Relaxed point defects in ZrNi4Cu (F-43m)

Each is one defect in a periodic cell, named by the atoms that it adds and removes. Nearby atoms may have rearranged, and its site needn't be the most stable one. Unless it was free, the lattice is the bulk crystal's, which may come from another functional.

One Zr vacancy (Cu8Ni32Zr7, net moment 7.6 μB), relaxed in r2SCAN:
47
Lattice="6.6668 0 -6.6668 -6.6668 -6.6668 0 0 6.6668 -6.6668" pbc="T T T"
Zr 3.333 3.333 -13.316
Cu 1.608 1.608 -11.726
Cu 5.059 5.059 -11.726
Ni 0.824 -0.824 -10.845
Ni -0.824 0.824 -10.845
Ni 4.16 2.507 -10.826
Ni 2.507 4.16 -10.826
Zr 3.333 0.017 -10
Zr 0.017 3.333 -10
Zr 6.65 3.333 -10
Zr 3.333 6.65 -10
Ni -0.828 -0.828 -9.183
Ni 0.828 0.828 -9.183
Ni 2.507 2.507 -9.174
Ni 4.16 4.16 -9.174
Cu 1.672 -1.672 -8.339
Cu 5.059 1.608 -8.274
Cu -1.672 1.672 -8.339
Cu 1.608 5.059 -8.274
Ni 0.824 -4.178 -7.49
Ni -0.828 -2.516 -7.495
Ni -2.516 -0.828 -7.495
Ni 4.178 -0.824 -7.49
Ni -4.178 0.824 -7.49
Ni 2.516 0.828 -7.495
Ni 0.828 2.516 -7.495
Ni -0.824 4.178 -7.49
Zr 0 0 -6.667
Zr 3.333 3.333 -6.684
Ni -0.824 -4.178 -5.843
Ni 0.828 -2.516 -5.838
Ni -4.178 -0.824 -5.843
Ni 2.516 -0.828 -5.838
Ni -2.516 0.828 -5.838
Ni 4.178 0.824 -5.843
Ni -0.828 2.516 -5.838
Ni 0.824 4.178 -5.843
Cu -1.672 -1.672 -4.994
Cu 1.672 1.672 -4.994
Ni -2.504 -4.163 -4.163
Ni -4.163 -2.504 -4.163
Ni 0.828 -0.828 -4.15
Ni -0.828 0.828 -4.15
Ni -4.163 -4.163 -2.504
Ni -2.504 -2.504 -2.504
Ni -0.824 -0.824 -2.488
Ni 0.824 0.824 -2.488

One Ni vacancy (Cu8Ni31Zr8, net moment 5.2 μB), relaxed in r2SCAN:
47
Lattice="6.6668 0 -6.6668 -6.6668 -6.6668 0 0 6.6668 -6.6668" pbc="T T T"
Zr 0.002 0.002 -13.332
Zr 3.338 3.338 -13.332
Cu 1.665 1.665 -11.669
Cu 5.01 5.01 -11.688
Ni 0.821 -0.829 -10.827
Ni -0.829 0.821 -10.827
Ni 4.173 2.544 -10.789
Ni 2.544 4.173 -10.789
Zr -0.002 -3.331 -9.998
Zr -3.331 -0.002 -9.998
Zr 3.338 0.001 -9.996
Zr 0.001 3.338 -9.996
Ni -0.85 -0.85 -9.179
Ni 0.831 0.831 -9.179
Ni 2.544 2.544 -9.161
Cu 1.67 -1.668 -8.334
Cu 5.01 1.645 -8.324
Cu -1.668 1.67 -8.334
Cu 1.645 5.01 -8.324
Ni 0.821 -4.16 -7.496
Ni -0.85 -2.512 -7.517
Ni -2.512 -0.85 -7.517
Ni 4.157 -0.829 -7.495
Ni -4.16 0.821 -7.496
Ni 2.514 0.832 -7.496
Ni 0.832 2.514 -7.496
Ni -0.829 4.157 -7.495
Zr -3.331 -3.331 -6.668
Zr 0.002 0.002 -6.664
Ni -0.829 -4.16 -5.846
Ni 0.831 -2.512 -5.836
Ni -4.16 -0.829 -5.846
Ni 2.514 -0.829 -5.835
Ni -2.512 0.831 -5.836
Ni 4.159 0.825 -5.841
Ni -0.829 2.514 -5.835
Ni 0.825 4.159 -5.841
Cu -1.668 -1.668 -4.997
Cu 1.67 1.67 -4.996
Ni -2.509 -4.164 -4.164
Ni -4.164 -2.509 -4.164
Ni 0.832 -0.829 -4.153
Ni -0.829 0.832 -4.153
Ni -4.164 -4.164 -2.509
Ni -2.51 -2.51 -2.51
Ni -0.829 -0.829 -2.51
Ni 0.825 0.825 -2.508

One Cu vacancy (Cu7Ni32Zr8, net moment 5.5 μB), relaxed in r2SCAN:
47
Lattice="6.6668 0 -6.6668 -6.6668 -6.6668 0 0 6.6668 -6.6668" pbc="T T T"
Zr 0.028 0.028 -13.305
Zr 3.305 3.305 -13.305
Cu 5 5 -11.683
Ni 0.818 -0.842 -10.818
Ni -0.842 0.818 -10.818
Ni 4.176 2.516 -10.818
Ni 2.516 4.176 -10.818
Zr 3.305 0.028 -10.028
Zr 0.028 3.305 -10.028
Ni -0.826 -0.826 -9.174
Ni 0.818 0.818 -9.158
Ni 2.516 2.516 -9.158
Ni 4.16 4.16 -9.174
Cu 1.683 -1.667 -8.333
Cu -1.667 1.683 -8.333
Cu 5 1.651 -8.333
Cu 1.651 5 -8.333
Ni 0.818 -4.151 -7.509
Ni -0.826 -2.507 -7.493
Ni -2.507 -0.826 -7.493
Ni 4.162 -0.828 -7.495
Ni -4.151 0.818 -7.509
Ni 2.508 0.825 -7.497
Ni 0.825 2.508 -7.497
Ni -0.828 4.162 -7.495
Zr 0.002 0.002 -6.665
Zr 3.332 3.332 -6.665
Ni -0.842 -4.151 -5.849
Ni 0.818 -2.491 -5.849
Ni -4.151 -0.842 -5.849
Ni 2.508 -0.831 -5.841
Ni -2.491 0.818 -5.849
Ni 4.164 0.825 -5.841
Ni -0.831 2.508 -5.841
Ni 0.825 4.164 -5.841
Cu -1.667 -1.667 -4.984
Cu 1.667 1.667 -5
Ni -2.503 -4.159 -4.159
Ni -4.159 -2.503 -4.159
Ni 0.825 -0.831 -4.159
Ni -0.831 0.825 -4.159
Zr 3.332 0.002 -3.335
Zr 0.002 3.332 -3.335
Ni -4.159 -4.159 -2.503
Ni -2.505 -2.505 -2.505
Ni -0.828 -0.828 -2.505
Ni 0.825 0.825 -2.503
